Relaxed point defects in SrAl2Si2 (P-3m1)

Each is one defect in a periodic cell, named by the atoms that it adds and removes. Nearby atoms may have rearranged, and its site needn't be the most stable one. Unless it was free, the lattice is the bulk crystal's, which may come from another functional.

One Al vacancy (Al19Si20Sr10), relaxed in r2SCAN:
49
Lattice="-6.2861 -3.6293 -7.4415 -10.4769 3.6293 0 -6.2861 10.8879 -7.4415" pbc="T T T"
Si -12.576 4.842 -12.81
Si -18.861 8.464 -12.799
Si -14.648 8.475 -12.809
Al -14.683 6.074 -12.085
Al -10.477 6.081 -12.082
Al -16.739 9.655 -12.086
Al -14.609 8.503 -10.303
Al -10.529 8.504 -10.308
Al -10.475 1.206 -10.229
Al -16.754 4.836 -10.239
Al -12.573 4.848 -10.235
Al -18.858 8.477 -10.236
Al -16.755 12.098 -10.243
Si -12.574 2.42 -9.502
Si -8.376 2.418 -9.503
Si -14.666 6.062 -9.509
Si -10.479 6.064 -9.509
Si -16.748 9.673 -9.509
Si -8.388 9.67 -9.516
Si -12.566 9.683 -9.449
Sr -8.385 7.27 -7.457
Sr -6.286 -3.619 -7.434
Sr -12.567 -0.012 -7.433
Sr -8.363 -0.017 -7.429
Sr -14.685 3.619 -7.431
Sr -10.478 3.63 -7.439
Sr -16.752 7.264 -7.439
Sr -12.578 7.266 -7.436
Sr -14.66 10.889 -7.439
Sr -10.482 10.878 -7.425
Si -14.687 1.219 -5.375
Si -10.457 1.204 -5.372
Si -6.281 1.189 -5.372
Si -12.582 4.829 -5.374
Si -8.38 4.846 -5.378
Si -14.666 8.475 -5.36
Si -10.48 8.454 -5.366
Al -12.586 2.384 -4.652
Al -8.342 2.414 -4.645
Al -4.216 2.411 -4.64
Al -10.488 6.035 -4.64
Al -6.287 6.053 -4.637
Al -12.566 9.677 -4.635
Al -6.283 1.153 -2.864
Al -12.582 4.828 -2.801
Al -8.38 4.834 -2.803
Si -8.369 2.415 -2.072
Si -4.198 2.412 -2.065
Si -10.478 6.041 -2.077
